Relaxed structures: P63/mmc Zr3Al3C5(0001) on F-43m AlSb(111)B

7 cells of Zr3Al3C5(0001) on 4 of AlSb(111)B, with [1-540] along [10-1]; the film is strained by −1.5% and −1.5% in the plane and +0.9% along its normal. The learned potential PET-MAD placed the film on the substrate, for up to three pairs of terminations. DFT then relaxed up to 6 Å on each side of the interface, with the rest of the substrate held and the rest of the film rigid, and the same atoms of each slab alone.

The interface (49 Al, 35 C, 28 Sb and 21 Zr atoms), relaxed in r2SCAN+rVV10:
133
Lattice="8.7189 0 0 4.3594 7.5508 0 0 0 50.4" pbc="T T F"
Sb 4.366 0.295 7.006
Al 8.725 2.696 7.049
Sb 2.45 3.615 7.005
Sb 6.287 3.62 7.007
Al 6.704 6.192 7.046
Al 10.739 6.187 7.053
Sb 4.363 7.543 7.139
Al 4.37 0.004 9.693
Al 2.187 3.78 9.691
Al 6.548 3.781 9.691
Al 0.009 0.005 9.847
Sb 8.728 5.04 10.633
Sb 2.207 1.273 10.656
Sb 6.532 1.274 10.656
Sb 4.367 5.019 10.655
Al 2.18 1.258 13.31
Al 6.539 1.258 13.31
Al 4.359 5.034 13.31
Al 8.719 5.034 13.31
Sb 4.359 2.517 14.2
Sb 8.719 2.517 14.2
Sb 6.539 6.292 14.2
Sb 10.899 6.292 14.2
Al 4.359 2.517 16.87
Al 8.719 2.517 16.87
Al 6.539 6.292 16.87
Al 10.899 6.292 16.87
Sb 0 0 17.759
Sb 4.359 0 17.759
Sb 2.18 3.775 17.759
Sb 6.539 3.775 17.759
Al 0 0 20.429
Al 4.359 0 20.429
Al 2.18 3.775 20.429
Al 6.539 3.775 20.429
Sb 2.18 1.258 21.319
Sb 6.539 1.258 21.319
Sb 4.359 5.034 21.319
Sb 8.719 5.034 21.319
Al 2.18 1.258 23.989
Al 6.539 1.258 23.989
Al 4.359 5.034 23.989
Al 8.719 5.034 23.989
Sb 8.72 2.514 24.802
Sb 4.345 2.503 24.91
Sb 6.534 6.288 24.884
Sb 10.904 6.309 24.892
Al 8.78 2.328 27.421
Al 4.172 2.312 27.612
Al 6.499 6.196 27.55
Al 10.886 6.357 27.562
Sb 6.615 3.61 28.355
Sb 10.702 3.874 28.485
Sb 4.409 7.524 28.625
Sb 8.644 7.378 28.66
Al 4.496 3.77 29.856
Al 9.324 1.079 31.295
Al 6.89 3.288 31.289
Al 10.013 4.323 31.251
Al 4.347 5.637 31.324
Al 7.541 6.536 31.337
Al 6.183 0.047 31.374
Al 3.69 2.056 31.375
C 7.452 1.477 31.993
C 8.129 4.723 31.984
C 11.186 5.823 32.037
C 1.844 2.519 32.055
C 4.988 3.644 32.053
C 5.669 6.899 32.085
C 4.371 0.384 32.185
Zr 2.498 0.757 33.647
Zr 5.606 1.845 33.638
Zr 8.737 2.925 33.604
Zr 3.138 3.995 33.571
Zr 6.233 5.078 33.612
Zr 9.36 6.152 33.633
Zr 12.467 7.245 33.634
C 6.241 0.042 34.911
C 9.341 1.129 34.904
C 3.749 2.207 34.905
C 6.869 3.283 34.9
C 9.971 4.348 34.888
C 4.373 5.44 34.886
C 7.484 6.504 34.906
Zr 4.369 0.404 36.306
Zr 7.481 1.483 36.294
Zr 1.878 2.562 36.288
Zr 4.989 3.643 36.291
Zr 8.106 4.714 36.29
Zr 11.222 5.786 36.288
Zr 5.611 6.873 36.296
C 2.507 0.761 37.693
C 5.621 1.839 37.693
C 8.735 2.918 37.693
C 3.13 3.997 37.693
C 6.244 5.075 37.693
C 9.357 6.154 37.693
C 12.471 7.233 37.693
Zr 6.244 0.042 38.961
Zr 9.358 1.12 38.961
Zr 3.753 2.199 38.961
Zr 6.867 3.278 38.961
Zr 9.98 4.356 38.961
Zr 4.375 5.435 38.961
Zr 7.489 6.514 38.961
C 4.375 0.402 40.393
C 7.489 1.481 40.393
C 1.884 2.56 40.393
C 4.998 3.639 40.393
C 8.112 4.717 40.393
C 11.226 5.796 40.393
C 5.621 6.875 40.393
Al 2.507 0.763 41.284
Al 5.621 1.842 41.284
Al 8.735 2.92 41.284
Al 3.13 3.999 41.284
Al 6.244 5.078 41.284
Al 9.358 6.156 41.284
Al 12.472 7.235 41.284
C 2.504 0.758 43.25
C 5.618 1.837 43.25
C 8.731 2.916 43.25
C 3.126 3.994 43.25
C 6.24 5.073 43.25
C 9.354 6.152 43.25
C 12.468 7.231 43.25
Al 4.372 0.4 43.476
Al 7.486 1.478 43.476
Al 1.881 2.557 43.476
Al 4.995 3.636 43.476
Al 8.109 4.715 43.476
Al 11.223 5.793 43.476
Al 5.618 6.872 43.476

The strained slab of P63/mmc Zr3Al3C5(0001) alone (21 Al, 35 C and 21 Zr atoms), relaxed in r2SCAN+rVV10:
77
Lattice="8.7189 0 0 4.3594 7.5508 0 0 0 25.6" pbc="T T F"
Al 6.178 0.013 6.749
Al 9.293 1.092 6.749
Al 3.688 2.17 6.749
Al 6.801 3.249 6.749
Al 9.915 4.328 6.749
Al 4.31 5.406 6.749
Al 7.424 6.485 6.749
C 4.31 0.371 7.325
C 7.424 1.45 7.324
C 1.819 2.528 7.323
C 4.933 3.607 7.324
C 8.047 4.686 7.323
C 11.161 5.764 7.323
C 5.556 6.843 7.324
Zr 2.442 0.738 9.014
Zr 5.556 1.816 9.014
Zr 8.67 2.895 9.014
Zr 3.065 3.974 9.014
Zr 6.178 5.053 9.014
Zr 9.292 6.131 9.014
Zr 12.406 7.21 9.014
C 6.177 0.016 10.254
C 9.291 1.095 10.253
C 3.686 2.174 10.253
C 6.8 3.252 10.253
C 9.914 4.331 10.253
C 4.309 5.41 10.253
C 7.423 6.488 10.254
Zr 4.307 0.375 11.657
Zr 7.421 1.453 11.657
Zr 1.816 2.532 11.657
Zr 4.93 3.611 11.657
Zr 8.044 4.69 11.657
Zr 11.158 5.768 11.656
Zr 5.553 6.847 11.656
C 2.449 0.734 13.052
C 5.563 1.813 13.052
C 8.677 2.892 13.052
C 3.072 3.97 13.052
C 6.186 5.049 13.052
C 9.299 6.128 13.052
C 12.413 7.207 13.052
Zr 6.186 0.015 14.32
Zr 9.3 1.094 14.32
Zr 3.695 2.173 14.32
Zr 6.808 3.252 14.32
Zr 9.922 4.33 14.32
Zr 4.317 5.409 14.32
Zr 7.431 6.488 14.32
C 4.317 0.376 15.753
C 7.431 1.455 15.753
C 1.826 2.534 15.753
C 4.94 3.612 15.753
C 8.054 4.691 15.753
C 11.168 5.769 15.753
C 5.563 6.848 15.753
Al 2.449 0.737 16.644
Al 5.563 1.815 16.644
Al 8.677 2.894 16.644
Al 3.072 3.973 16.644
Al 6.186 5.051 16.644
Al 9.3 6.13 16.644
Al 12.414 7.209 16.644
C 2.445 0.732 18.61
C 5.559 1.811 18.61
C 8.673 2.889 18.61
C 3.068 3.968 18.61
C 6.182 5.047 18.61
C 9.296 6.126 18.61
C 12.41 7.204 18.61
Al 4.314 0.374 18.835
Al 7.428 1.452 18.835
Al 1.823 2.531 18.835
Al 4.937 3.61 18.835
Al 8.051 4.688 18.835
Al 11.165 5.767 18.835
Al 5.56 6.846 18.835

The interface (49 Al, 35 C, 28 Sb and 21 Zr atoms), relaxed in r2SCAN+rVV10:
133
Lattice="8.7189 0 0 4.3594 7.5508 0 0 0 51.84" pbc="T T F"
Sb 10.893 6.286 6.761
Al 12.836 7.406 8.446
Al 10.906 4.044 8.456
Al 8.959 7.416 8.457
Sb 2.177 1.254 8.981
Al 6.551 3.777 9.387
Sb 6.549 1.226 9.677
Sb 4.338 5.048 9.679
Sb 8.759 5.053 9.681
Al 2.179 1.258 11.945
Al 6.539 1.267 12.314
Al 4.367 5.029 12.315
Al 8.71 5.029 12.317
Sb 4.359 2.517 13.096
Sb 8.719 2.517 13.096
Sb 6.539 6.292 13.096
Sb 10.899 6.292 13.096
Al 4.359 2.517 15.765
Al 8.719 2.517 15.765
Al 6.539 6.292 15.765
Al 10.899 6.292 15.765
Sb 0 0 16.655
Sb 4.359 0 16.655
Sb 2.18 3.775 16.655
Sb 6.539 3.775 16.655
Al 0 0 19.325
Al 4.359 0 19.325
Al 2.18 3.775 19.325
Al 6.539 3.775 19.325
Sb 2.18 1.258 20.215
Sb 6.539 1.258 20.215
Sb 4.359 5.034 20.215
Sb 8.719 5.034 20.215
Al 2.18 1.258 22.884
Al 6.539 1.258 22.884
Al 4.359 5.034 22.884
Al 8.719 5.034 22.884
Sb 4.359 2.517 23.774
Sb 8.719 2.517 23.774
Sb 6.539 6.292 23.774
Sb 10.899 6.292 23.774
Al 8.751 2.405 26.41
Al 4.288 2.536 26.412
Al 6.627 6.327 26.415
Al 10.938 6.291 26.562
Sb 6.558 3.75 27.014
Sb 4.373 0.084 27.427
Sb 10.82 3.705 27.42
Sb 4.49 7.496 27.463
Al 6.563 3.742 29.602
Al 2.051 3.387 30.141
Al 4.201 0.36 30.151
Al 4.807 7.503 30.21
Sb 4.293 4.807 30.429
Sb 6.786 1.236 30.45
Sb 8.623 5.197 30.453
Al 4.041 0.922 32.884
Al 10.277 3.032 32.873
Al 4.676 4.168 32.944
Al 5.334 7.383 32.853
Al 7.142 1.951 32.951
Al 7.823 5.2 32.954
Al 10.907 6.296 33.004
C 7.809 0.149 33.741
C 2.192 1.26 33.713
C 5.273 2.346 33.728
C 8.42 3.384 33.728
C 2.775 4.495 33.719
C 5.948 5.591 33.727
C 9.059 6.681 33.729
Zr 5.914 0.545 35.238
Zr 9.041 1.602 35.202
Zr 3.43 2.7 35.212
Zr 6.55 3.771 35.212
Zr 9.661 4.833 35.237
Zr 4.074 5.938 35.23
Zr 7.176 7.012 35.207
C 4.057 0.899 36.532
C 7.173 1.975 36.528
C 10.286 3.05 36.533
C 4.684 4.137 36.522
C 7.797 5.207 36.526
C 10.91 6.287 36.542
C 5.309 7.367 36.532
Zr 7.799 0.173 37.909
Zr 2.192 1.253 37.906
Zr 5.306 2.333 37.914
Zr 8.419 3.406 37.913
Zr 2.814 4.49 37.91
Zr 5.933 5.567 37.912
Zr 9.044 6.648 37.91
C 5.93 0.534 39.316
C 9.044 1.613 39.316
C 3.439 2.691 39.316
C 6.553 3.77 39.316
C 9.667 4.849 39.316
C 4.062 5.927 39.316
C 7.176 7.006 39.316
Zr 4.062 0.894 40.584
Zr 7.176 1.972 40.584
Zr 10.29 3.051 40.584
Zr 4.685 4.13 40.584
Zr 7.799 5.208 40.584
Zr 10.913 6.287 40.584
Zr 5.308 7.366 40.584
C 7.799 0.176 42.016
C 2.194 1.254 42.016
C 5.307 2.333 42.016
C 8.421 3.412 42.016
C 2.816 4.49 42.016
C 5.93 5.569 42.016
C 9.044 6.648 42.016
Al 5.93 0.536 42.907
Al 9.044 1.615 42.907
Al 3.439 2.694 42.907
Al 6.553 3.772 42.907
Al 9.667 4.851 42.907
Al 4.062 5.93 42.907
Al 7.176 7.008 42.907
C 5.927 0.532 44.873
C 9.041 1.61 44.873
C 3.436 2.689 44.873
C 6.55 3.768 44.873
C 9.664 4.846 44.873
C 4.059 5.925 44.873
C 7.172 7.004 44.873
Al 7.795 0.173 45.099
Al 2.19 1.252 45.099
Al 5.304 2.33 45.099
Al 8.418 3.409 45.099
Al 2.813 4.488 45.099
Al 5.927 5.566 45.099
Al 9.041 6.645 45.099

The interface (49 Al, 35 C, 28 Sb and 21 Zr atoms), relaxed in r2SCAN+rVV10:
133
Lattice="8.7189 0 0 4.3594 7.5508 0 0 0 50.4" pbc="T T F"
Sb 4.366 0.295 6.83
Sb 2.45 3.615 6.829
Sb 6.287 3.62 6.831
Al 8.725 2.696 6.873
Al 6.704 6.192 6.87
Al 10.739 6.187 6.877
Sb 4.363 7.543 6.963
Al 4.37 0.004 9.517
Al 2.187 3.78 9.515
Al 6.548 3.781 9.515
Al 0.009 0.005 9.671
Sb 2.207 1.273 10.48
Sb 6.532 1.274 10.479
Sb 4.367 5.019 10.479
Sb 8.728 5.04 10.457
Al 2.18 1.258 13.134
Al 6.539 1.258 13.134
Al 4.359 5.034 13.134
Al 8.719 5.034 13.134
Sb 4.359 2.517 14.024
Sb 8.719 2.517 14.024
Sb 6.539 6.292 14.024
Sb 10.899 6.292 14.024
Al 4.359 2.517 16.694
Al 8.719 2.517 16.694
Al 6.539 6.292 16.694
Al 10.899 6.292 16.694
Sb 0 0 17.584
Sb 4.359 0 17.584
Sb 2.18 3.775 17.584
Sb 6.539 3.775 17.584
Al 0 0 20.253
Al 4.359 0 20.253
Al 2.18 3.775 20.253
Al 6.539 3.775 20.253
Sb 2.18 1.258 21.143
Sb 6.539 1.258 21.143
Sb 4.359 5.034 21.143
Sb 8.719 5.034 21.143
Al 2.18 1.258 23.812
Al 6.539 1.258 23.812
Al 4.359 5.034 23.812
Al 8.719 5.034 23.812
Sb 4.344 2.518 24.667
Sb 8.722 2.505 24.666
Sb 6.546 6.303 24.671
Sb 10.898 6.292 24.766
Al 8.748 2.397 27.342
Al 4.234 2.547 27.343
Al 6.624 6.367 27.347
Al 10.892 6.3 27.502
Sb 6.532 3.765 27.965
Sb 4.368 0.104 28.363
Sb 10.789 3.741 28.358
Sb 4.437 7.481 28.361
Al 6.528 3.755 30.563
Al 4.053 0.932 31.155
Al 10.216 3.03 31.159
Al 5.314 7.324 31.159
Al 10.886 6.279 31.514
C 2.171 1.242 31.586
C 5.347 2.409 31.595
C 8.288 3.412 31.595
C 5.947 5.457 31.594
C 7.871 0.024 31.8
Al 7.216 1.757 31.791
Al 4.447 4.167 31.781
C 2.619 4.463 31.801
Al 7.916 5.359 31.781
C 9.088 6.791 31.802
Al 2.166 1.24 33.566
Al 5.252 2.297 33.646
Al 8.427 3.39 33.647
Al 5.895 5.59 33.646
Al 7.833 0.061 33.727
Al 2.67 4.47 33.727
Al 9.07 6.737 33.727
C 7.154 1.942 34.441
C 4.641 4.122 34.443
C 7.784 5.207 34.446
C 4.028 0.915 34.551
C 10.238 3.012 34.551
C 10.886 6.272 34.614
C 5.315 7.343 34.55
Zr 5.9 0.526 36.002
Zr 9.017 1.594 35.971
Zr 3.388 2.669 35.972
Zr 6.514 3.757 35.962
Zr 9.618 4.84 36.002
Zr 4.025 5.904 36.001
Zr 7.136 7.005 35.97
C 7.764 0.16 37.287
C 2.159 1.239 37.287
C 5.273 2.317 37.287
C 8.387 3.396 37.287
C 2.782 4.475 37.287
C 5.896 5.553 37.287
C 9.01 6.632 37.287
Zr 4.028 0.878 38.683
Zr 7.142 1.957 38.683
Zr 10.256 3.036 38.683
Zr 4.651 4.115 38.683
Zr 7.765 5.193 38.683
Zr 10.879 6.272 38.683
Zr 5.274 7.351 38.683
C 5.896 0.517 40.09
C 9.009 1.595 40.09
C 3.405 2.674 40.09
C 6.518 3.753 40.09
C 9.632 4.832 40.09
C 4.027 5.91 40.09
C 7.141 6.989 40.09
Zr 7.763 0.159 41.32
Zr 2.159 1.238 41.32
Zr 5.272 2.316 41.32
Zr 8.386 3.395 41.32
Zr 2.781 4.474 41.32
Zr 5.895 5.552 41.32
Zr 9.009 6.631 41.32
C 4.03 0.877 43.097
C 7.144 1.956 43.097
C 10.258 3.035 43.097
C 4.653 4.113 43.097
C 7.767 5.192 43.097
C 10.881 6.271 43.097
C 5.276 7.349 43.097
Al 5.897 0.519 43.565
Al 9.011 1.598 43.565
Al 3.406 2.677 43.565
Al 6.52 3.756 43.565
Al 9.634 4.834 43.565
Al 4.029 5.913 43.565
Al 7.143 6.992 43.565

The strained slab of P63/mmc Zr3Al3C5(0001) alone (21 Al, 35 C and 21 Zr atoms), relaxed in r2SCAN+rVV10:
77
Lattice="8.7189 0 0 4.3594 7.5508 0 0 0 25.6" pbc="T T F"
Al 4.037 0.895 6.754
Al 7.151 1.974 6.754
Al 10.264 3.052 6.754
Al 4.659 4.131 6.754
Al 7.773 5.21 6.754
Al 10.887 6.289 6.754
Al 5.282 7.367 6.754
C 7.772 0.166 6.972
C 2.167 1.245 6.972
C 5.282 2.324 6.972
C 8.395 3.403 6.972
C 2.79 4.481 6.972
C 5.904 5.56 6.972
C 9.018 6.639 6.972
Al 7.773 0.164 8.941
Al 2.168 1.242 8.941
Al 5.282 2.321 8.941
Al 8.396 3.4 8.941
Al 2.791 4.478 8.941
Al 5.904 5.557 8.941
Al 9.018 6.636 8.941
C 4.039 0.883 9.83
C 7.153 1.961 9.83
C 10.267 3.04 9.83
C 4.662 4.119 9.83
C 7.776 5.197 9.83
C 10.889 6.276 9.83
C 5.284 7.355 9.83
Zr 5.893 0.521 11.26
Zr 9.007 1.599 11.26
Zr 3.402 2.678 11.26
Zr 6.516 3.757 11.26
Zr 9.63 4.835 11.26
Zr 4.025 5.914 11.26
Zr 7.139 6.993 11.26
C 7.768 0.162 12.582
C 2.163 1.24 12.582
C 5.277 2.319 12.582
C 8.391 3.398 12.582
C 2.786 4.476 12.582
C 5.9 5.555 12.582
C 9.014 6.634 12.582
Zr 4.032 0.88 13.978
Zr 7.146 1.959 13.978
Zr 10.26 3.038 13.978
Zr 4.655 4.116 13.978
Zr 7.769 5.195 13.978
Zr 10.882 6.274 13.978
Zr 5.277 7.353 13.978
C 5.9 0.519 15.385
C 9.014 1.597 15.385
C 3.409 2.676 15.385
C 6.522 3.755 15.385
C 9.636 4.833 15.385
C 4.031 5.912 15.385
C 7.145 6.991 15.385
Zr 7.767 0.161 16.615
Zr 2.163 1.24 16.615
Zr 5.276 2.318 16.615
Zr 8.39 3.397 16.615
Zr 2.785 4.476 16.615
Zr 5.899 5.554 16.615
Zr 9.013 6.633 16.615
C 4.034 0.879 18.392
C 7.148 1.958 18.392
C 10.262 3.036 18.392
C 4.657 4.115 18.392
C 7.771 5.194 18.392
C 10.885 6.273 18.392
C 5.28 7.351 18.392
Al 5.901 0.521 18.86
Al 9.015 1.6 18.86
Al 3.41 2.679 18.86
Al 6.524 3.757 18.86
Al 9.638 4.836 18.86
Al 4.033 5.915 18.86
Al 7.147 6.993 18.86
